Relaxed structures from a DFT study of the intrinsic stacking fault on (111) in a random zinc-blende Zn0.667Be0.333Se alloy

They can include metastable forms and reference structures, such as a clean host or a free molecule. Learned potentials proposed many of the starting structures, and made any amorphous part.

The alloy (Be24Se72Zn48), relaxed in r2SCAN:
144
Lattice="11.6611 -6.7325 0 0 13.465 0 -1.9435 1.1221 19.0717" pbc="T T T"
Zn 7.796 2.287 0.335
Zn 5.875 5.682 0.328
Be 7.851 -4.464 0.44
Be 5.877 -1.193 0.435
Zn 1.912 -1.105 0.444
Zn 3.868 2.197 0.381
Zn 1.909 5.6 0.397
Be 9.743 5.703 0.371
Zn -0.027 8.998 0.408
Zn 3.973 9.013 0.394
Be 11.568 -4.561 0.469
Zn 9.717 -1.205 0.498
Se 7.82 -4.304 2.739
Se 5.83 -1.23 2.713
Se 9.825 5.674 2.668
Se -0.154 2.126 2.763
Se 3.857 2.242 2.806
Se 7.816 2.235 2.767
Se 1.857 5.65 2.848
Se 5.829 5.681 2.764
Se 0.022 8.761 2.849
Se 4.021 9.093 2.829
Se 9.895 -1.229 2.935
Se 1.782 12.375 2.873
Be 5.895 -3.33 3.508
Zn 7.835 6.836 3.526
Be 9.761 -3.388 3.567
Zn 7.824 -0.075 3.566
Zn 3.86 -0.048 3.619
Zn 1.821 3.317 3.6
Zn 5.847 3.393 3.564
Zn 9.793 3.395 3.567
Zn 3.854 6.806 3.645
Zn 1.923 10.061 3.65
Be -0.046 13.456 3.581
Be 0.045 6.648 3.675
Se 5.824 -3.301 5.761
Se 9.865 -3.333 5.832
Se 0.078 13.348 5.905
Se 7.806 0.039 5.994
Se 1.789 3.232 6.043
Se 5.81 3.417 5.976
Se 9.854 3.45 5.995
Se 0.146 6.603 5.976
Se 7.772 6.805 5.963
Se 3.721 0.055 6.06
Se 3.725 6.84 6.077
Se 1.803 9.991 6.082
Zn 7.833 -2.286 6.694
Be 1.828 1.073 6.749
Be 0.012 4.423 6.729
Zn 3.77 4.49 6.743
Zn 9.809 -5.598 6.765
Zn 5.786 1.133 6.781
Zn 9.853 1.127 6.761
Zn 7.816 4.523 6.781
Be 1.869 7.856 6.827
Zn 5.78 7.946 6.787
Be 0.024 11.2 6.75
Zn 3.828 11.185 6.766
Se 1.764 1.119 9.027
Se -0.015 4.328 9.02
Se -0.03 11.108 9.018
Se 7.805 -2.4 9.133
Se 1.918 7.991 9.119
Se 9.693 -5.5 9.212
Se 5.851 1.093 9.195
Se 9.896 1.17 9.203
Se 3.86 4.509 9.15
Se 7.769 4.519 9.201
Se 5.79 8.044 9.237
Se 3.877 11.106 9.209
Zn 9.752 -1.158 9.926
Be -0.038 2.209 9.874
Zn 3.799 2.206 9.902
Zn 1.863 5.659 9.877
Zn 5.799 5.712 9.946
Be 0.04 9.034 9.92
Be 3.822 9.004 9.944
Be 7.762 8.976 9.921
Zn 1.876 12.304 9.935
Zn 5.873 -1.203 9.975
Zn 7.845 2.232 10.024
Zn 9.769 5.641 9.973
Se 0.018 2.071 12.163
Se 7.758 8.942 12.153
Se 3.706 9.067 12.212
Se -0.02 9.156 12.245
Se 3.905 2.224 12.328
Se 1.884 5.623 12.307
Se 5.977 -1.065 12.398
Se 9.63 -1.05 12.363
Se 9.826 5.546 12.42
Se 5.795 5.623 12.363
Se 1.825 12.267 12.392
Se 7.93 2.194 12.464
Zn 9.743 -3.404 13.001
Zn 3.872 -0.063 13.094
Be 7.813 0.015 13.142
Zn 1.902 3.332 13.121
Be 9.748 3.399 13.124
Zn 7.803 6.714 13.142
Zn -0.031 6.861 13.103
Be 1.87 10.102 13.06
Zn 5.792 10.058 13.068
Be 0.003 13.42 13.077
Zn 5.893 3.344 13.201
Zn 3.834 6.805 13.192
Se 0.015 0.045 15.333
Se 9.771 -3.376 15.429
Se 7.778 -0.027 15.382
Se 9.558 3.495 15.39
Se 1.947 9.947 15.351
Se 3.922 -0.062 15.504
Se 0.137 6.838 15.539
Se 5.851 9.874 15.509
Se 2.104 3.462 15.56
Se 5.831 3.524 15.647
Se 7.632 6.699 15.589
Se 3.902 6.767 15.656
Zn 9.717 1.196 16.206
Zn -0.001 11.207 16.172
Zn 7.775 -2.305 16.301
Zn 1.983 1.132 16.307
Zn 5.853 1.155 16.33
Zn 0.041 4.524 16.336
Be 3.924 4.577 16.31
Be 7.726 4.58 16.302
Zn 9.68 7.83 16.298
Be 1.989 7.865 16.263
Zn 3.905 11.109 16.301
Be 5.824 7.814 16.377
Se 3.857 4.518 18.549
Se 1.927 7.882 18.526
Se 9.648 1.125 18.628
Se 7.795 4.689 18.592
Se 0.023 11.228 18.624
Se 9.632 -5.541 18.744
Se 4.086 -2.214 18.749
Se 2.076 0.985 18.746
Se 5.965 7.967 18.676
Se 7.792 -2.386 18.764
Se 5.753 1.036 18.774
Se -0.183 4.368 18.773

The alloy (Be24Se72Zn48), relaxed in r2SCAN:
144
Lattice="11.6611 -6.7325 0 0 13.465 0 0 -2.2442 19.0663" pbc="T T T"
Zn 5.909 5.674 0.343
Zn 5.785 -1.189 0.394
Zn 9.733 -1.107 0.414
Zn 3.842 2.217 0.422
Zn 7.836 2.337 0.355
Be 9.783 5.642 0.402
Zn 1.942 5.651 0.414
Be 7.815 8.896 0.405
Zn 3.839 8.994 0.413
Be 0.023 9.104 0.394
Zn 11.648 -4.565 0.49
Be 1.849 12.263 0.467
Se 7.772 -4.601 2.69
Se 9.75 5.802 2.711
Se 0.106 9.062 2.686
Se 1.787 -1.241 2.76
Se 5.787 -1.133 2.819
Se 9.762 -1.147 2.831
Se 7.778 2.323 2.79
Se 5.961 5.738 2.789
Se 3.716 9.008 2.848
Se 0.174 2.139 2.93
Se 3.802 2.277 2.866
Se 1.977 5.399 2.853
Zn 9.777 3.491 3.538
Be 7.832 6.77 3.489
Zn 9.761 -3.464 3.585
Zn 5.798 -3.429 3.609
Zn 3.757 -0.055 3.613
Be 0.036 -0.021 3.555
Zn 7.778 0.026 3.57
Zn 5.797 3.457 3.637
Zn 3.876 6.701 3.647
Zn 0.088 6.771 3.568
Be 1.9 10.096 3.585
Be 1.988 3.282 3.677
Se 7.765 6.794 5.747
Se 0.143 0.033 5.825
Se 2.028 9.983 5.905
Se 9.747 -3.34 6.009
Se 7.747 0.05 5.983
Se 2.086 3.238 5.977
Se 9.718 3.443 5.972
Se 0.142 6.817 5.998
Se 5.665 -3.316 6.053
Se 3.729 -0.135 6.052
Se 5.666 3.479 6.072
Se 3.752 6.626 6.079
Zn 9.771 -5.664 6.702
Be 1.95 1.057 6.729
Zn 5.71 1.129 6.746
Be 1.973 7.835 6.749
Be 3.775 -2.295 6.751
Zn 7.726 -2.237 6.782
Zn 9.759 1.155 6.775
Zn 0.132 4.492 6.763
Be 3.812 4.491 6.825
Zn 7.721 4.583 6.787
Zn 5.778 7.817 6.768
Zn 0.096 11.235 6.763
Se 3.71 -2.247 9.029
Se 1.925 0.963 9.02
Se 1.918 7.745 9.014
Se 9.743 -5.767 9.143
Se 3.861 4.626 9.116
Se 7.797 -2.276 9.197
Se 5.799 1.144 9.154
Se 9.71 1.152 9.195
Se 0.178 4.535 9.205
Se 11.639 4.6 9.21
Se 7.732 4.681 9.236
Se 5.827 7.741 9.212
Be 1.905 -1.156 9.874
Zn 5.747 -1.163 9.903
Zn 0.032 2.206 9.933
Zn 3.802 2.295 9.878
Zn 7.742 2.348 9.938
Be 5.764 5.638 9.945
Be 9.708 5.608 9.924
Be 1.984 5.67 9.913
Zn 3.826 8.938 9.932
Zn 7.817 -4.565 9.999
Zn 9.789 -1.134 10.024
Zn 0.05 9.005 9.96
Se 1.964 -1.299 12.161
Se 9.706 5.568 12.155
Se 5.646 5.7 12.213
Se 1.924 5.792 12.234
Se 5.865 -1.155 12.33
Se 3.823 2.255 12.308
Se 7.924 -4.426 12.426
Se 11.579 -4.429 12.372
Se 7.741 2.263 12.354
Se 0.109 8.905 12.404
Se 3.777 8.898 12.388
Se 9.88 -1.174 12.465
Zn 0.025 -0.053 13.025
Zn 5.811 -3.432 13.137
Zn 3.861 -0.045 13.1
Zn 9.754 3.337 13.144
Zn 1.908 3.505 13.097
Be 3.806 6.737 13.06
Zn 7.738 6.687 13.057
Be 0.035 6.764 13.117
Be 1.948 10.043 13.053
Be 9.778 -3.349 13.157
Zn 7.845 -0.01 13.193
Zn 5.776 3.435 13.187
Se 1.954 10.125 15.298
Se 9.758 -3.379 15.401
Se 11.51 0.131 15.388
Se 3.864 6.584 15.355
Se 0.052 -0.034 15.459
Se 4.074 0.081 15.536
Se 2.071 3.501 15.53
Se 7.796 6.492 15.492
Se 5.844 -3.429 15.556
Se 7.79 0.186 15.636
Se 9.594 3.314 15.591
Se 5.844 3.396 15.651
Zn 2.017 1.173 16.239
Zn 1.926 7.856 16.213
Zn 9.704 -5.67 16.287
Zn 3.869 -2.231 16.32
Zn 7.809 -2.183 16.263
Be 5.874 1.21 16.315
Be 9.704 1.199 16.323
Zn 11.649 4.421 16.318
Be 3.936 4.5 16.259
Zn 0.017 4.599 16.29
Zn 5.839 7.706 16.283
Be 7.782 4.423 16.352
Se 3.9 4.516 18.524
Se 5.808 1.135 18.563
Se 9.857 1.247 18.643
Se 7.967 4.529 18.63
Se 9.628 -5.689 18.742
Se 7.749 -2.222 18.685
Se 11.657 -2.02 18.734
Se 1.88 1.132 18.655
Se 5.958 7.705 18.728
Se 1.849 7.933 18.685
Se 3.689 -2.373 18.76
Se 0.024 11.078 18.768

The alloy (Be24Se72Zn48), relaxed in r2SCAN:
144
Lattice="11.6611 -6.7325 0 0 13.465 0 1.9435 1.1221 19.0685" pbc="T T T"
Zn 7.754 2.219 0.334
Zn 7.881 -4.461 0.397
Zn 5.802 -1.094 0.431
Be 1.981 -1.015 0.447
Be 3.815 2.186 0.442
Zn 11.678 2.283 0.355
Zn 1.968 5.566 0.444
Zn 5.768 5.581 0.359
Zn 9.767 5.648 0.352
Zn 3.853 8.969 0.426
Be 9.773 -1.182 0.45
Be 0.083 2.294 0.479
Se 9.723 -1.224 2.723
Se 3.749 2.137 2.743
Se 2.064 12.414 2.721
Se 11.71 -4.29 2.765
Se 11.697 2.234 2.782
Se 7.735 2.253 2.768
Se 5.734 5.647 2.816
Se 9.717 5.672 2.786
Se 7.92 9.092 2.835
Se 5.674 -1.085 2.867
Se 2.129 5.518 2.898
Se 3.908 8.75 2.858
Be 9.784 -3.322 3.525
Zn 11.719 6.843 3.542
Zn 11.723 -0.077 3.567
Be 3.859 0.004 3.592
Zn 7.749 -0.033 3.605
Zn 5.713 3.326 3.594
Be 2.001 3.359 3.552
Zn 9.72 3.383 3.572
Zn 7.731 6.8 3.634
Zn 2.02 10.121 3.578
Zn 5.816 10.063 3.639
Be 3.932 6.643 3.671
Se 9.71 -3.298 5.773
Se 2.098 3.406 5.82
Se 3.973 -0.109 5.908
Se 11.702 0.033 5.994
Se 7.613 0.061 6.05
Se 5.683 3.236 6.037
Se 9.696 3.411 5.981
Se 4.037 6.602 5.971
Se 11.657 6.807 5.977
Se 2.083 10.181 6.004
Se 7.609 6.84 6.069
Se 5.691 9.994 6.075
Zn 11.726 -2.289 6.699
Be 5.721 1.077 6.746
Be 3.903 4.424 6.722
Zn 7.66 4.494 6.746
Zn 7.713 -2.274 6.767
Zn 2.037 1.141 6.76
Zn 9.68 1.126 6.781
Zn 11.702 4.521 6.782
Zn 2.084 7.856 6.764
Be 5.758 7.859 6.822
Zn 9.66 7.947 6.793
Be 3.915 11.203 6.751
Se 5.651 1.118 9.021
Se 3.87 4.326 9.01
Se 3.858 11.11 9.019
Se 11.687 -2.401 9.139
Se 5.805 7.995 9.113
Se 7.763 -2.358 9.211
Se 9.743 1.089 9.194
Se 1.916 1.23 9.209
Se 7.746 4.511 9.153
Se 11.653 4.519 9.202
Se 2.12 7.9 9.204
Se 9.673 8.044 9.244
Be 11.649 -4.49 9.928
Zn 5.765 -1.159 9.938
Be 3.845 2.207 9.865
Zn 7.689 2.201 9.889
Zn 1.978 5.57 9.922
Zn 5.744 5.662 9.862
Be 3.926 9.032 9.915
Zn 9.755 -1.202 9.988
Zn 11.733 2.234 10.027
Zn 9.686 5.713 9.954
Be 7.708 9.005 9.951
Zn 1.993 12.37 9.974
Se 11.647 -4.524 12.163
Se 3.901 2.065 12.15
Se 3.865 9.148 12.237
Se 7.595 9.066 12.222
Se 7.792 2.216 12.313
Se 5.756 5.628 12.29
Se 5.717 -1.199 12.395
Se 9.856 -1.058 12.412
Se 9.691 5.629 12.371
Se 1.853 5.674 12.357
Se 2.053 12.266 12.422
Se 11.816 2.201 12.467
Zn 1.974 3.323 13.014
Zn 9.684 -3.401 13.081
Be 3.888 -0.052 13.063
Zn 7.752 -0.054 13.131
Be 11.706 0.021 13.129
Zn 5.789 3.333 13.075
Zn 3.841 6.858 13.107
Be 1.984 10.118 13.135
Be 5.745 10.098 13.056
Zn 9.764 3.345 13.194
Zn 11.705 6.715 13.162
Zn 7.709 6.789 13.179
Se 3.893 0.044 15.312
Se 5.795 9.937 15.34
Se 11.68 -0.018 15.36
Se 2.013 3.351 15.446
Se 1.801 10.201 15.412
Se 9.743 -3.585 15.523
Se 5.984 3.463 15.506
Se 3.996 6.83 15.543
Se 7.786 -0.039 15.55
Se 9.683 3.518 15.639
Se 7.756 6.73 15.643
Se 11.542 6.693 15.608
Be 5.854 7.85 16.24
Zn 3.884 11.238 16.217
Zn 7.753 -2.371 16.251
Zn 11.687 -2.279 16.292
Zn 5.819 1.169 16.304
Zn 9.766 1.153 16.315
Zn 3.957 4.517 16.339
Be 7.761 4.539 16.344
Be 11.604 4.537 16.257
Be 9.673 7.777 16.316
Zn 1.932 7.907 16.293
Zn 1.939 1.1 16.351
Se 11.656 4.507 18.507
Se 5.778 7.878 18.492
Se 7.6 4.373 18.623
Se 9.706 7.851 18.563
Se 7.79 -2.257 18.687
Se 11.87 -2.194 18.746
Se 13.519 1.052 18.744
Se 5.731 1.198 18.749
Se 3.906 11.44 18.683
Se 9.871 0.986 18.75
Se 2.091 1.245 18.809
Se 3.911 4.358 18.786

The alloy (Be24Se72Zn48), relaxed in r2SCAN:
144
Lattice="11.6611 -6.7325 0 0 13.465 0 0 -2.2442 19.0676" pbc="T T T"
Zn 3.856 4.471 0.345
Zn 7.859 4.527 0.338
Be 9.739 -5.659 0.42
Be 7.775 -2.313 0.414
Zn 3.836 -2.221 0.415
Zn 5.796 1.104 0.376
Zn 9.732 1.149 0.368
Zn 5.907 7.846 0.387
Zn 1.951 7.931 0.354
Be 0.037 11.295 0.41
Zn 11.637 -2.334 0.458
Be 1.853 1.119 0.458
Se 9.733 -5.796 2.718
Se 7.779 -2.299 2.667
Se 1.792 1.204 2.739
Se 0.16 11.311 2.733
Se 3.768 -2.314 2.845
Se 5.764 1.142 2.814
Se 9.749 1.175 2.792
Se 3.714 4.429 2.792
Se 7.762 4.607 2.788
Se 5.952 7.737 2.829
Se 1.991 8.042 2.794
Se 0.133 4.423 2.897
Zn 9.745 -3.476 3.545
Be 0.029 0.002 3.498
Zn 7.772 -0.02 3.534
Be 7.823 6.713 3.528
Zn 5.807 -3.41 3.613
Zn 3.751 0 3.607
Be 1.943 3.304 3.619
Zn 5.775 3.443 3.627
Zn 9.785 3.485 3.571
Zn 3.866 6.715 3.634
Zn 0.079 6.766 3.598
Be 1.946 10.129 3.609
Se 0.144 0.057 5.789
Se 7.76 6.788 5.785
Se 2.094 3.228 5.94
Se 2.033 9.989 5.927
Se 9.747 -3.349 5.981
Se 7.755 0.028 5.957
Se 9.714 3.441 6.003
Se 0.141 6.8 6.027
Se 5.659 -3.303 6.058
Se 3.731 -0.12 6.051
Se 5.671 3.48 6.067
Se 3.74 6.63 6.07
Zn 9.776 -5.664 6.707
Be 1.95 1.066 6.717
Zn 5.726 1.127 6.734
Be 3.773 -2.281 6.763
Zn 7.735 -2.249 6.782
Zn 9.753 1.141 6.782
Zn 0.137 4.466 6.759
Be 3.812 4.491 6.809
Zn 7.717 4.578 6.816
Be 1.968 7.835 6.765
Zn 5.765 7.824 6.769
Zn 0.094 11.259 6.757
Se 3.712 -2.239 9.037
Se 1.924 0.966 9.011
Se 1.919 7.744 9.026
Se 9.746 -5.766 9.146
Se 5.81 1.143 9.143
Se 3.861 4.626 9.103
Se 7.8 -2.28 9.193
Se 9.708 1.147 9.202
Se 0.181 4.526 9.202
Se 11.64 4.607 9.208
Se 5.818 7.742 9.212
Se 7.73 4.676 9.259
Zn 5.755 -1.159 9.899
Be 1.905 -1.148 9.876
Zn 0.037 2.203 9.941
Zn 3.808 2.294 9.856
Be 5.76 5.639 9.947
Be 9.709 5.61 9.932
Be 1.986 5.663 9.913
Zn 3.823 8.944 9.942
Zn 7.812 -4.568 9.99
Zn 9.793 -1.141 10.022
Zn 7.744 2.341 9.96
Zn 0.048 9.009 9.96
Se 1.962 -1.287 12.164
Se 9.705 5.572 12.165
Se 5.647 5.703 12.215
Se 1.93 5.784 12.235
Se 5.87 -1.144 12.324
Se 3.833 2.262 12.286
Se 7.915 -4.423 12.415
Se 11.582 -4.426 12.378
Se 7.749 2.256 12.376
Se 0.113 8.904 12.406
Se 3.773 8.905 12.399
Se 9.88 -1.18 12.461
Zn 0.023 -0.047 13.034
Zn 5.808 -3.417 13.13
Be 9.767 -3.357 13.149
Zn 3.865 -0.03 13.087
Zn 1.922 3.494 13.102
Be 3.809 6.738 13.062
Zn 7.735 6.697 13.065
Be 0.039 6.753 13.11
Be 1.943 10.057 13.06
Zn 7.852 -0.022 13.214
Zn 9.764 3.341 13.152
Zn 5.779 3.436 13.187
Se 1.943 10.15 15.306
Se 9.736 -3.398 15.388
Se 11.519 0.098 15.373
Se 3.872 6.583 15.358
Se 5.829 -3.396 15.548
Se 0.042 -0.019 15.469
Se 4.088 0.112 15.518
Se 2.1 3.468 15.538
Se 7.783 6.515 15.501
Se 9.609 3.316 15.598
Se 7.806 0.155 15.665
Se 5.857 3.395 15.652
Zn 0.022 4.542 16.232
Zn 1.925 7.862 16.161
Zn 9.698 -5.667 16.324
Zn 3.863 -2.185 16.303
Zn 7.809 -2.216 16.315
Zn 2.021 1.143 16.274
Be 5.901 1.21 16.312
Be 9.721 1.186 16.302
Be 7.783 4.434 16.322
Be 3.952 4.497 16.266
Zn 5.826 7.751 16.281
Zn 11.643 4.45 16.354
Se 3.912 4.529 18.523
Se 5.876 1.138 18.551
Se 9.898 1.204 18.584
Se 7.934 4.563 18.569
Se 1.817 7.977 18.608
Se 5.898 -5.538 18.723
Se 7.782 -2.41 18.743
Se 3.692 -2.156 18.738
Se 1.906 0.95 18.695
Se 0.016 4.43 18.658
Se 9.605 -5.726 18.787
Se 11.654 4.503 18.812

The alloy (Be24Se72Zn48), relaxed in r2SCAN:
144
Lattice="11.6611 -6.7325 0 0 13.465 0 1.9435 1.1221 19.0682" pbc="T T T"
Zn 7.856 4.514 0.319
Be 7.8 -2.312 0.435
Zn 3.87 -2.175 0.408
Zn 5.784 1.089 0.378
Zn 9.725 1.137 0.379
Zn 3.877 4.505 0.38
Be 11.676 4.557 0.352
Zn 5.87 7.846 0.371
Zn 1.979 7.885 0.4
Be 9.731 7.879 0.393
Zn 11.622 -2.341 0.461
Be 1.921 1.126 0.483
Se 11.686 4.512 2.61
Se 7.889 -2.354 2.714
Se 9.688 7.965 2.673
Se 5.704 1.061 2.822
Se 9.727 1.078 2.808
Se 2.097 1.214 2.783
Se 7.717 4.49 2.762
Se 3.743 4.577 2.838
Se 5.655 7.769 2.804
Se 3.919 11.405 2.836
Se 11.684 -2.433 2.9
Se 2.091 7.786 2.853
Be 9.732 -3.404 3.513
Zn 9.735 3.387 3.534
Zn 11.696 6.809 3.496
Zn 7.722 -0.065 3.608
Zn 11.721 -0.083 3.601
Be 3.888 0.035 3.622
Be 1.981 3.356 3.58
Zn 5.719 3.36 3.621
Zn 7.734 6.789 3.592
Zn 1.985 10.126 3.568
Zn 5.827 10.078 3.601
Be 3.887 6.678 3.655
Se 9.671 -3.327 5.773
Se 2.092 3.414 5.847
Se 3.978 -0.108 5.933
Se 11.644 6.796 5.945
Se 11.702 0.022 6.028
Se 9.705 3.415 5.953
Se 4.033 6.602 5.965
Se 7.615 6.839 6.039
Se 5.682 9.993 6.046
Se 2.067 10.17 6.003
Se 7.595 0.052 6.056
Se 5.685 3.244 6.063
Zn 11.693 -2.31 6.704
Be 3.901 4.431 6.741
Zn 7.675 4.5 6.737
Be 3.907 11.198 6.743
Zn 7.693 -2.283 6.776
Zn 2.021 1.135 6.756
Be 5.719 1.081 6.771
Zn 9.67 1.128 6.766
Zn 11.697 4.521 6.786
Zn 2.084 7.851 6.782
Be 5.76 7.86 6.799
Zn 9.658 7.927 6.804
Se 5.654 1.125 9.042
Se 3.871 4.331 9.026
Se 3.86 11.104 9.012
Se 11.682 -2.405 9.146
Se 7.756 4.514 9.146
Se 5.81 7.995 9.094
Se 7.759 -2.357 9.215
Se 9.739 1.093 9.184
Se 1.915 1.231 9.208
Se 11.654 4.518 9.202
Se 2.127 7.897 9.217
Se 9.676 8.039 9.249
Be 11.65 -4.493 9.934
Zn 5.76 -1.159 9.94
Be 3.844 2.211 9.877
Zn 7.696 2.21 9.899
Zn 1.973 5.566 9.936
Zn 5.755 5.667 9.858
Be 3.935 9.032 9.914
Be 7.706 9.004 9.943
Zn 9.753 -1.196 9.986
Zn 11.731 2.229 10.02
Zn 9.691 5.709 9.964
Zn 1.997 12.369 9.965
Se 11.649 -4.528 12.168
Se 3.901 2.072 12.166
Se 7.59 9.066 12.212
Se 3.877 9.15 12.237
Se 7.808 2.223 12.322
Se 5.777 5.634 12.285
Se 5.713 -1.196 12.397
Se 9.859 -1.056 12.41
Se 9.697 5.622 12.379
Se 1.859 5.671 12.374
Se 2.054 12.267 12.41
Se 11.823 2.192 12.459
Zn 1.969 3.32 13.037
Zn 9.676 -3.403 13.059
Be 3.881 -0.05 13.067
Zn 7.752 -0.054 13.122
Be 11.709 0.019 13.142
Zn 5.802 3.342 13.077
Zn 3.859 6.858 13.099
Be 1.987 10.118 13.115
Be 5.755 10.105 13.063
Zn 9.79 3.342 13.213
Zn 11.709 6.71 13.166
Zn 7.727 6.801 13.187
Se 3.879 0.039 15.315
Se 11.682 -0.014 15.38
Se 5.824 9.953 15.357
Se 1.811 10.199 15.381
Se 9.725 -3.586 15.496
Se 7.778 -0.032 15.539
Se 1.998 3.354 15.473
Se 6.027 3.491 15.507
Se 4.039 6.833 15.533
Se 11.559 6.689 15.614
Se 9.743 3.518 15.662
Se 7.806 6.76 15.651
Zn 1.971 7.913 16.245
Be 5.895 7.86 16.241
Zn 3.881 11.216 16.198
Zn 7.778 -2.345 16.289
Zn 11.641 -2.287 16.278
Zn 5.807 1.188 16.253
Zn 9.749 1.15 16.321
Zn 3.97 4.516 16.304
Be 11.66 4.545 16.292
Be 7.839 4.574 16.313
Be 9.726 7.803 16.336
Zn 1.933 1.099 16.378
Se 5.853 7.889 18.482
Se 7.809 4.495 18.556
Se 11.833 4.552 18.557
Se 9.871 7.938 18.594
Se 11.545 -2.327 18.728
Se 7.86 -2.165 18.734
Se 5.644 1.223 18.678
Se 3.87 4.333 18.734
Se 1.966 7.797 18.676
Se 3.789 11.32 18.657
Se 9.72 0.953 18.753
Se 1.95 1.167 18.84

The alloy (Be24Se72Zn48), relaxed in r2SCAN:
144
Lattice="11.6611 -6.7325 0 0 13.465 0 -1.9435 1.1221 19.0678" pbc="T T T"
Zn 3.876 4.493 0.343
Zn 7.873 4.514 0.297
Be 9.766 -5.599 0.425
Zn 11.594 -2.298 0.445
Zn 3.874 -2.22 0.438
Be 1.849 1.086 0.438
Zn 5.806 1.087 0.364
Zn 9.763 1.13 0.434
Zn 1.91 7.886 0.362
Zn 5.892 7.887 0.38
Be 0.008 11.315 0.365
Be 7.791 -2.333 0.459
Se 0.03 11.388 2.645
Se 9.871 -5.522 2.74
Se 1.82 1.052 2.702
Se 7.811 4.521 2.734
Se 7.798 -2.436 2.752
Se 5.836 1.077 2.798
Se 3.831 4.507 2.786
Se 1.772 7.776 2.805
Se 5.812 7.964 2.822
Se 9.86 1.062 2.88
Se -0.151 4.571 2.88
Se 3.998 11.112 2.868
Be 0.009 0.013 3.523
Be 5.878 -3.386 3.551
Be 9.739 -3.373 3.551
Zn 7.827 -0.111 3.569
Zn 3.82 -0.029 3.615
Zn 1.834 3.333 3.596
Zn 5.837 3.377 3.556
Zn 9.805 3.406 3.568
Zn 3.83 6.794 3.643
Zn 7.843 6.82 3.559
Zn 1.889 10.082 3.598
Be -0.001 6.687 3.659
Se 5.814 -3.311 5.803
Se 9.854 -3.324 5.827
Se 0.1 13.345 5.87
Se 7.815 0.016 6.004
Se 1.795 3.233 6.043
Se 5.814 3.411 5.973
Se 9.862 3.442 5.999
Se 0.149 6.601 5.966
Se 7.772 6.799 5.994
Se 1.786 9.997 6.044
Se 3.703 0.068 6.058
Se 3.724 6.842 6.079
Zn 9.824 -5.6 6.748
Zn 7.828 -2.3 6.73
Be 0.01 4.424 6.721
Zn 3.777 4.491 6.745
Be 0.027 11.206 6.743
Be 1.823 1.078 6.756
Zn 5.789 1.121 6.768
Zn 9.856 1.117 6.768
Zn 7.821 4.51 6.787
Be 1.865 7.864 6.812
Zn 5.777 7.937 6.819
Zn 3.807 11.19 6.759
Se 1.76 1.122 9.032
Se -0.014 4.331 9.014
Se -0.026 11.113 9.011
Se 1.917 7.999 9.103
Se 9.699 -5.498 9.202
Se 7.802 -2.401 9.162
Se 5.851 1.088 9.184
Se 9.898 1.168 9.207
Se 3.863 4.51 9.152
Se 7.767 4.515 9.205
Se 3.869 11.107 9.205
Se 5.788 8.04 9.262
Zn 9.758 -1.16 9.936
Be -0.04 2.214 9.877
Zn 3.804 2.204 9.896
Zn 1.864 5.666 9.861
Be 0.043 9.037 9.911
Be 3.817 9.006 9.947
Be 7.769 8.971 9.935
Zn 1.875 12.308 9.941
Zn 5.86 -1.201 9.983
Zn 7.842 2.226 10.02
Zn 9.77 5.642 9.961
Zn 5.801 5.705 9.963
Se 0.019 2.076 12.166
Se 7.769 8.935 12.168
Se 3.703 9.068 12.216
Se -0.011 9.152 12.234
Se 3.92 2.225 12.322
Se 1.894 5.631 12.29
Se 5.967 -1.059 12.407
Se 9.639 -1.056 12.373
Se 9.831 5.54 12.405
Se 5.805 5.619 12.381
Se 1.832 12.271 12.398
Se 7.937 2.19 12.458
Zn 9.747 -3.406 13.033
Zn 3.868 -0.047 13.128
Be 7.817 0.013 13.133
Zn 1.916 3.339 13.094
Be 9.761 3.392 13.105
Zn -0.019 6.86 13.102
Be 1.865 10.107 13.064
Zn 5.795 10.058 13.056
Be 0.001 13.418 13.064
Zn 5.905 3.338 13.215
Zn 7.818 6.705 13.159
Zn 3.839 6.805 13.197
Se -0.001 0.043 15.312
Se 7.784 -0.028 15.368
Se 9.585 3.476 15.366
Se 1.93 9.957 15.361
Se 9.767 -3.372 15.468
Se 3.895 -0.018 15.546
Se 2.131 3.484 15.527
Se 0.16 6.833 15.538
Se 5.84 9.876 15.492
Se 7.656 6.677 15.607
Se 5.859 3.51 15.666
Se 3.915 6.765 15.665
Zn 9.733 1.181 16.183
Zn -0.012 11.225 16.202
Zn 7.749 -2.295 16.294
Zn 5.875 1.145 16.345
Zn 1.92 1.18 16.293
Zn 0.073 4.518 16.32
Be 7.775 4.536 16.296
Be 3.953 4.572 16.31
Be 5.84 7.807 16.347
Zn 9.692 7.824 16.326
Be 2.007 7.872 16.267
Zn 3.893 11.127 16.261
Se 3.932 4.494 18.542
Se 1.963 7.912 18.522
Se 9.714 1.064 18.597
Se 7.959 4.539 18.571
Se 5.994 7.947 18.611
Se 3.98 -2.148 18.697
Se 1.755 1.201 18.726
Se -0.112 11.333 18.662
Se 9.698 -5.582 18.776
Se 7.653 -2.343 18.75
Se 5.865 0.945 18.783
Se -0.048 4.33 18.754
